Relaxed surfaces of Zr2Ni6Si (C2/m)

Miller indices refer to the conventional cell with roughly a = 4.8 Å, b = 8.0 Å, c = 6.3 Å, beta = 105.7°. A slab's termination, or an adsorbate's site, needn't be the most stable one. Unless it was free, the lattice is the bulk crystal's, which may come from another functional.

A (001) slab with H2O added as an adsorbate (H2Ni36OSi6Zr12), relaxed in RPBE with the first 27 atoms held:
57
Lattice="-6.9447 4.1569 0 -0.2599 -8.3138 0 0 0 25.609" pbc="T T F"
Ni -1.369 -6.249 6.288
Ni -4.86 -4.159 6.288
Si -2.49 -4.161 6.347
Ni -0.144 -4.159 6.288
Ni -3.597 -2.092 6.288
Si -4.719 -0.004 6.347
Ni -2.372 -0.002 6.288
Si -0.002 -0.004 6.347
Ni -5.826 2.065 6.288
Zr -3.719 -6.213 7.832
Zr -5.947 -2.056 7.832
Zr -1.231 -2.056 7.832
Ni -1.349 -4.862 8.393
Ni -3.648 -3.486 8.393
Ni -3.578 -0.705 8.393
Ni -5.876 0.671 8.393
Ni -1.16 0.671 8.393
Ni -5.806 3.452 8.393
Ni -2.182 -6.245 10.271
Ni -4.473 -4.873 10.271
Ni -4.41 -2.088 10.271
Ni -6.701 -0.716 10.271
Ni -1.985 -0.716 10.271
Ni -6.638 2.069 10.271
Zr -6.818 -3.512 10.716
Zr -2.102 -3.512 10.716
Zr -4.33 0.645 10.716
Si -3.328 -5.559 12.383
Ni -0.968 -5.559 12.388
Ni -4.443 -3.479 12.389
Si -5.555 -1.399 12.387
Ni -3.195 -1.401 12.396
Si -0.839 -1.4 12.388
Ni -6.671 0.678 12.393
Ni -1.951 0.676 12.393
Ni -5.427 2.757 12.391
Zr -6.784 -3.453 14.09
Zr -2.069 -3.451 14.078
Zr -4.291 0.712 14.085
Ni -2.208 -6.207 14.504
Ni -4.433 -4.878 14.504
Ni -4.438 -2.055 14.508
Ni -6.668 -0.724 14.51
Ni -1.946 -0.72 14.523
Ni -6.657 2.091 14.51
Ni -0.656 -6.422 16.369
Ni -5.35 -3.605 16.367
Ni -0.636 -3.581 16.368
Ni -2.875 -2.259 16.363
Ni -2.86 0.556 16.378
Ni -5.114 1.907 16.372
Zr -3.032 -5.062 16.759
Zr -5.267 -0.903 16.757
Zr -0.517 -0.872 16.871
H -1.659 -1.969 18.998
O -1.198 -1.108 19.147
H -1.935 -0.461 19.195

A (001) slab with H2O added as an adsorbate (H2Ni36OSi6Zr12), relaxed in RPBE with the first 27 atoms held:
57
Lattice="-6.9447 4.1569 0 -0.2599 -8.3138 0 0 0 25.609" pbc="T T F"
Zr -3.024 -5.052 6.338
Zr -5.252 -0.895 6.338
Zr -0.536 -0.895 6.338
Ni -0.644 -6.41 6.742
Ni -5.346 -3.596 6.742
Ni -0.629 -3.596 6.742
Ni -2.872 -2.253 6.742
Ni -2.857 0.561 6.742
Ni -5.101 1.903 6.742
Ni -2.203 -6.206 8.599
Ni -4.43 -4.873 8.599
Ni -4.431 -2.05 8.599
Ni -6.658 -0.717 8.599
Ni -1.941 -0.717 8.599
Ni -6.659 2.107 8.599
Zr -6.776 -3.441 9.039
Zr -2.06 -3.441 9.039
Zr -4.288 0.716 9.039
Si -3.325 -5.555 10.716
Ni -0.967 -5.555 10.716
Ni -4.439 -3.476 10.716
Si -5.553 -1.398 10.716
Ni -3.195 -1.398 10.716
Si -0.837 -1.398 10.716
Ni -6.667 0.68 10.716
Ni -1.951 0.68 10.716
Ni -5.423 2.759 10.716
Zr -6.811 -3.498 12.426
Zr -2.099 -3.502 12.427
Zr -4.324 0.654 12.422
Ni -2.2 -6.248 12.816
Ni -4.469 -4.887 12.822
Ni -4.418 -2.093 12.827
Ni -6.693 -0.735 12.814
Ni -1.979 -0.731 12.816
Ni -6.643 2.079 12.827
Ni -1.344 -4.875 14.694
Ni -6.041 -4.841 14.73
Ni -3.687 -3.514 14.738
Ni -3.574 -0.701 14.702
Ni -5.883 0.656 14.696
Ni -1.173 0.669 14.699
Zr -3.726 -6.215 15.285
Zr -5.94 -2.058 15.286
Zr -1.229 -2.049 15.263
Si -2.471 -4.156 16.713
Si -0.016 -0.003 16.734
Ni -1.376 -6.25 16.814
Ni -0.14 -4.17 16.813
Ni -3.58 -2.088 16.805
Si -4.721 -0.003 16.76
Ni -2.383 0.004 16.818
Ni -5.855 2.053 16.792
Ni -4.863 -4.169 16.948
O -4.737 -4.446 19.278
H -3.993 -5.071 19.352
H -5.524 -4.986 19.475

A (001) slab with NH3 added as an adsorbate (H3NNi36Si6Zr12), relaxed in RPBE with the first 27 atoms held:
58
Lattice="-6.9447 4.1569 0 -0.2599 -8.3138 0 0 0 25.609" pbc="T T F"
Ni -1.369 -6.249 6.288
Ni -4.86 -4.159 6.288
Si -2.49 -4.161 6.347
Ni -0.144 -4.159 6.288
Ni -3.597 -2.092 6.288
Si -4.719 -0.004 6.347
Ni -2.372 -0.002 6.288
Si -0.002 -0.004 6.347
Ni -5.826 2.065 6.288
Zr -3.719 -6.213 7.832
Zr -5.947 -2.056 7.832
Zr -1.231 -2.056 7.832
Ni -1.349 -4.862 8.393
Ni -3.648 -3.486 8.393
Ni -3.578 -0.705 8.393
Ni -5.876 0.671 8.393
Ni -1.16 0.671 8.393
Ni -5.806 3.452 8.393
Ni -2.182 -6.245 10.271
Ni -4.473 -4.873 10.271
Ni -4.41 -2.088 10.271
Ni -6.701 -0.716 10.271
Ni -1.985 -0.716 10.271
Ni -6.638 2.069 10.271
Zr -6.818 -3.512 10.716
Zr -2.102 -3.512 10.716
Zr -4.33 0.645 10.716
Si -3.326 -5.557 12.386
Ni -0.97 -5.558 12.391
Ni -4.44 -3.481 12.391
Si -5.556 -1.402 12.384
Ni -3.196 -1.403 12.387
Si -0.838 -1.4 12.388
Ni -6.671 0.677 12.387
Ni -1.954 0.678 12.394
Ni -5.424 2.755 12.394
Zr -2.067 -3.454 14.093
Zr -6.777 -3.443 14.085
Zr -4.294 0.706 14.077
Ni -2.197 -6.222 14.513
Ni -4.445 -4.875 14.513
Ni -4.433 -2.053 14.505
Ni -6.66 -0.72 14.505
Ni -1.95 -0.728 14.508
Ni -6.665 2.094 14.508
Ni -0.653 -6.405 16.379
Ni -5.337 -3.601 16.378
Ni -0.63 -3.605 16.375
Ni -2.88 -2.259 16.375
Ni -2.856 0.573 16.366
Ni -5.089 1.91 16.366
Zr -5.255 -0.899 16.748
Zr -0.54 -0.903 16.75
Zr -3.016 -5.039 16.88
N -3.078 -5.103 19.298
H -3.376 -6.032 19.605
H -2.16 -4.904 19.704
H -3.745 -4.416 19.66

A (001) slab with NH3 added as an adsorbate (H3NNi36Si6Zr12), relaxed in RPBE with the first 27 atoms held:
58
Lattice="-6.9447 4.1569 0 -0.2599 -8.3138 0 0 0 25.609" pbc="T T F"
Zr -3.024 -5.052 6.338
Zr -5.252 -0.895 6.338
Zr -0.536 -0.895 6.338
Ni -0.644 -6.41 6.742
Ni -5.346 -3.596 6.742
Ni -0.629 -3.596 6.742
Ni -2.872 -2.253 6.742
Ni -2.857 0.561 6.742
Ni -5.101 1.903 6.742
Ni -2.203 -6.206 8.599
Ni -4.43 -4.873 8.599
Ni -4.431 -2.05 8.599
Ni -6.658 -0.717 8.599
Ni -1.941 -0.717 8.599
Ni -6.659 2.107 8.599
Zr -6.776 -3.441 9.039
Zr -2.06 -3.441 9.039
Zr -4.288 0.716 9.039
Si -3.325 -5.555 10.716
Ni -0.967 -5.555 10.716
Ni -4.439 -3.476 10.716
Si -5.553 -1.398 10.716
Ni -3.195 -1.398 10.716
Si -0.837 -1.398 10.716
Ni -6.667 0.68 10.716
Ni -1.951 0.68 10.716
Ni -5.423 2.759 10.716
Zr -6.813 -3.502 12.419
Zr -2.094 -3.497 12.425
Zr -4.324 0.651 12.425
Ni -2.201 -6.247 12.813
Ni -4.46 -4.868 12.833
Ni -4.424 -2.093 12.823
Ni -6.694 -0.737 12.814
Ni -1.989 -0.724 12.832
Ni -6.659 2.071 12.814
Ni -1.347 -4.879 14.691
Ni -3.638 -3.437 14.745
Ni -3.589 -0.77 14.747
Ni -5.892 0.669 14.69
Ni -1.153 0.683 14.698
Ni -5.818 3.44 14.699
Zr -3.718 -6.209 15.256
Zr -5.946 -2.068 15.284
Zr -1.232 -2.045 15.283
Si -2.484 -4.179 16.713
Si -4.726 0.015 16.704
Ni -1.362 -6.252 16.819
Ni -4.862 -4.191 16.796
Ni -0.146 -4.163 16.806
Ni -2.378 0.03 16.79
Si -0.003 -0.004 16.768
Ni -5.842 2.063 16.814
Ni -3.596 -2.098 17.013
N -3.595 -2.068 19.107
H -2.882 -2.692 19.491
H -4.505 -2.381 19.453
H -3.425 -1.13 19.477

A (20-1) slab with H2O added as an adsorbate (H2Ni48OSi8Zr16), relaxed in RPBE with the first 38 atoms held:
75
Lattice="8.0937 0 0 0 12.3882 0 0 0 24.6096" pbc="T T F"
Ni 1.752 0.34 6.323
Ni 6.341 0.34 6.323
Si 4.047 0.282 7.331
Ni 1.245 4.342 7.388
Ni 6.849 4.342 7.388
Zr 4.047 4.579 7.431
Si 0 6.475 7.437
Ni 2.776 10.576 7.398
Ni 5.318 10.576 7.398
Zr 0 10.921 7.408
Zr 0 1.878 7.663
Ni 2.728 2.308 7.697
Ni 5.366 2.308 7.697
Zr 4.047 8.204 7.751
Ni 1.31 8.538 7.755
Ni 6.783 8.538 7.755
Ni 2.103 6.34 8.512
Ni 5.991 6.34 8.512
Ni 1.994 0.145 8.677
Ni 6.099 0.145 8.677
Ni 2.731 4.05 9.59
Ni 5.362 4.05 9.59
Ni 1.327 10.263 9.632
Ni 6.767 10.263 9.632
Zr 0 4.47 9.691
Zr 4.047 10.724 9.746
Si 4.047 6.151 9.828
Si 0 12.361 9.915
Zr 4.047 1.667 10.021
Zr 0 7.857 10.002
Ni 1.324 2.086 10.121
Ni 6.77 2.086 10.121
Ni 2.73 8.296 10.071
Ni 5.364 8.296 10.071
Ni 2.027 6.041 11
Ni 6.066 6.041 11
Ni 2.027 12.231 11.109
Ni 6.066 12.231 11.109
Ni 1.325 3.795 11.988
Ni 6.769 3.794 11.988
Ni 2.73 9.975 12.038
Ni 5.364 9.975 12.038
Zr 4.047 4.219 12.077
Zr 0 10.419 12.105
Si 0 5.909 12.192
Si 4.047 12.131 12.287
Zr 0 1.41 12.416
Zr 4.047 7.541 12.364
Ni 2.729 1.828 12.526
Ni 5.364 1.827 12.526
Ni 1.328 8.009 12.479
Ni 6.766 8.009 12.478
Ni 1.997 5.739 13.428
Ni 6.097 5.739 13.428
Ni 2.105 11.931 13.6
Ni 5.99 11.931 13.6
Ni 2.72 3.568 14.391
Ni 5.377 3.568 14.39
Ni 1.31 9.729 14.353
Ni 6.784 9.729 14.353
Zr 4.047 10.066 14.352
Zr 0.001 4.003 14.453
Ni 1.241 1.54 14.719
Ni 6.855 1.54 14.718
Zr 0 7.343 14.702
Ni 2.776 7.691 14.713
Ni 5.318 7.691 14.713
Si 0 11.793 14.67
Zr 4.047 1.289 14.754
Si 4.047 5.585 14.78
Ni 1.764 5.534 15.783
Ni 6.331 5.534 15.783
O 4.081 1.784 17.103
H 3.328 2.406 17.188
H 4.87 2.363 17.165

A (20-1) slab with H2O added as an adsorbate (H2Ni48OSi8Zr16), relaxed in RPBE with the first 38 atoms held:
75
Lattice="8.0937 0 0 0 12.3882 0 0 0 24.6096" pbc="T T F"
Ni 1.752 0.34 6.323
Ni 6.341 0.34 6.323
Si 4.047 0.282 7.331
Ni 1.245 4.342 7.388
Ni 6.849 4.342 7.388
Zr 4.047 4.579 7.431
Si 0 6.475 7.437
Ni 2.776 10.576 7.398
Ni 5.318 10.576 7.398
Zr 0 10.921 7.408
Zr 0 1.878 7.663
Ni 2.728 2.308 7.697
Ni 5.366 2.308 7.697
Zr 4.047 8.204 7.751
Ni 1.31 8.538 7.755
Ni 6.783 8.538 7.755
Ni 2.103 6.34 8.512
Ni 5.991 6.34 8.512
Ni 1.994 0.145 8.677
Ni 6.099 0.145 8.677
Ni 2.731 4.05 9.59
Ni 5.362 4.05 9.59
Ni 1.327 10.263 9.632
Ni 6.767 10.263 9.632
Zr 0 4.47 9.691
Zr 4.047 10.724 9.746
Si 4.047 6.151 9.828
Si 0 12.361 9.915
Zr 4.047 1.667 10.021
Zr 0 7.857 10.002
Ni 1.324 2.086 10.121
Ni 6.77 2.086 10.121
Ni 2.73 8.296 10.071
Ni 5.364 8.296 10.071
Ni 2.027 6.041 11
Ni 6.066 6.041 11
Ni 2.027 12.231 11.109
Ni 6.066 12.231 11.109
Ni 1.327 3.796 11.993
Ni 6.769 3.797 11.992
Ni 2.735 9.972 12.047
Ni 5.365 9.973 12.036
Zr 4.047 4.218 12.095
Zr 0 10.42 12.102
Si 0.001 5.909 12.193
Si 4.047 12.114 12.296
Zr 8.092 1.413 12.411
Zr 4.047 7.545 12.364
Ni 2.734 1.831 12.527
Ni 5.363 1.833 12.52
Ni 1.328 8.012 12.481
Ni 6.765 8.011 12.481
Ni 1.999 5.741 13.435
Ni 6.098 5.741 13.434
Ni 2.051 11.932 13.551
Ni 6.022 11.931 13.571
Ni 2.735 3.57 14.42
Ni 5.364 3.572 14.42
Zr 0.001 4.007 14.449
Ni 1.312 9.736 14.36
Ni 6.783 9.733 14.354
Zr 4.062 10.088 14.407
Zr 4.052 1.272 14.698
Ni 1.243 1.544 14.716
Ni 6.846 1.543 14.718
Zr 0.001 7.35 14.702
Ni 2.78 7.712 14.714
Ni 5.317 7.707 14.715
Si 8.091 11.798 14.684
Si 4.048 5.606 14.783
Ni 1.753 5.549 15.79
Ni 6.346 5.549 15.79
H 2.57 11.636 16.269
O 3.556 11.697 16.384
H 3.773 11.503 17.317

A (20-1) slab with NH3 added as an adsorbate (H3NNi48Si8Zr16), relaxed in RPBE with the first 38 atoms held:
76
Lattice="8.0937 0 0 0 12.3882 0 0 0 24.6096" pbc="T T F"
Ni 1.752 0.34 6.323
Ni 6.341 0.34 6.323
Si 4.047 0.282 7.331
Ni 1.245 4.342 7.388
Ni 6.849 4.342 7.388
Zr 4.047 4.579 7.431
Si 0 6.475 7.437
Ni 2.776 10.576 7.398
Ni 5.318 10.576 7.398
Zr 0 10.921 7.408
Zr 0 1.878 7.663
Ni 2.728 2.308 7.697
Ni 5.366 2.308 7.697
Zr 4.047 8.204 7.751
Ni 1.31 8.538 7.755
Ni 6.783 8.538 7.755
Ni 2.103 6.34 8.512
Ni 5.991 6.34 8.512
Ni 1.994 0.145 8.677
Ni 6.099 0.145 8.677
Ni 2.731 4.05 9.59
Ni 5.362 4.05 9.59
Ni 1.327 10.263 9.632
Ni 6.767 10.263 9.632
Zr 0 4.47 9.691
Zr 4.047 10.724 9.746
Si 4.047 6.151 9.828
Si 0 12.361 9.915
Zr 4.047 1.667 10.021
Zr 0 7.857 10.002
Ni 1.324 2.086 10.121
Ni 6.77 2.086 10.121
Ni 2.73 8.296 10.071
Ni 5.364 8.296 10.071
Ni 2.027 6.041 11
Ni 6.066 6.041 11
Ni 2.027 12.231 11.109
Ni 6.066 12.231 11.109
Ni 1.324 3.796 11.987
Ni 6.769 3.796 11.987
Ni 2.729 9.976 12.034
Ni 5.365 9.976 12.034
Zr 4.047 4.218 12.083
Zr 0 10.418 12.108
Si 0 5.91 12.192
Si 4.047 12.137 12.286
Zr 0 1.408 12.414
Zr 4.047 7.538 12.363
Ni 2.723 1.83 12.521
Ni 5.371 1.83 12.522
Ni 1.329 8.009 12.481
Ni 6.765 8.009 12.481
Ni 1.998 5.736 13.429
Ni 6.096 5.736 13.429
Ni 2.106 11.931 13.601
Ni 5.988 11.931 13.601
Zr 4.047 10.057 14.338
Ni 2.728 3.563 14.4
Ni 5.365 3.563 14.4
Zr 0 4.002 14.448
Ni 1.311 9.73 14.36
Ni 6.783 9.73 14.36
Ni 1.239 1.541 14.715
Ni 6.854 1.541 14.714
Zr 0 7.343 14.703
Ni 2.775 7.687 14.718
Ni 5.318 7.687 14.718
Si 0 11.793 14.675
Zr 4.047 1.286 14.758
Si 4.047 5.586 14.785
Ni 1.752 5.534 15.784
Ni 6.342 5.534 15.784
N 4.042 1.167 17.206
H 3.23 0.68 17.595
H 4.882 0.734 17.6
H 4.01 2.131 17.55

A (20-1) slab with NH3 added as an adsorbate (H3NNi48Si8Zr16), relaxed in RPBE with the first 38 atoms held:
76
Lattice="8.0937 0 0 0 12.3882 0 0 0 24.6096" pbc="T T F"
Ni 1.752 0.34 6.323
Ni 6.341 0.34 6.323
Si 4.047 0.282 7.331
Ni 1.245 4.342 7.388
Ni 6.849 4.342 7.388
Zr 4.047 4.579 7.431
Si 0 6.475 7.437
Ni 2.776 10.576 7.398
Ni 5.318 10.576 7.398
Zr 0 10.921 7.408
Zr 0 1.878 7.663
Ni 2.728 2.308 7.697
Ni 5.366 2.308 7.697
Zr 4.047 8.204 7.751
Ni 1.31 8.538 7.755
Ni 6.783 8.538 7.755
Ni 2.103 6.34 8.512
Ni 5.991 6.34 8.512
Ni 1.994 0.145 8.677
Ni 6.099 0.145 8.677
Ni 2.731 4.05 9.59
Ni 5.362 4.05 9.59
Ni 1.327 10.263 9.632
Ni 6.767 10.263 9.632
Zr 0 4.47 9.691
Zr 4.047 10.724 9.746
Si 4.047 6.151 9.828
Si 0 12.361 9.915
Zr 4.047 1.667 10.021
Zr 0 7.857 10.002
Ni 1.324 2.086 10.121
Ni 6.77 2.086 10.121
Ni 2.73 8.296 10.071
Ni 5.364 8.296 10.071
Ni 2.027 6.041 11
Ni 6.066 6.041 11
Ni 2.027 12.231 11.109
Ni 6.066 12.231 11.109
Ni 1.323 3.797 11.994
Ni 6.772 3.796 11.991
Ni 2.727 9.973 12.038
Ni 5.364 9.974 12.038
Zr 4.054 4.218 12.087
Zr 0 10.422 12.106
Si 8.09 5.91 12.191
Si 4.046 12.119 12.273
Zr 0 1.411 12.421
Zr 4.051 7.543 12.365
Ni 2.73 1.834 12.516
Ni 5.363 1.828 12.515
Ni 1.327 8.006 12.482
Ni 6.768 8.01 12.481
Ni 2.003 5.739 13.421
Ni 6.113 5.739 13.453
Ni 2.098 11.932 13.598
Ni 5.991 11.931 13.598
Ni 2.725 3.576 14.418
Ni 5.37 3.56 14.401
Ni 1.307 9.729 14.355
Ni 6.783 9.732 14.359
Zr 4.04 10.074 14.353
Zr 8.088 4.012 14.45
Zr 4.043 1.297 14.666
Ni 1.243 1.545 14.729
Ni 6.849 1.538 14.732
Zr 8.084 7.345 14.701
Ni 2.769 7.693 14.72
Ni 5.31 7.719 14.707
Si 8.093 11.795 14.677
Si 4.058 5.6 14.755
Ni 1.78 5.55 15.767
Ni 6.238 5.552 15.837
N 6.187 5.409 17.849
H 5.775 4.515 18.128
H 7.123 5.461 18.256
H 5.621 6.155 18.26
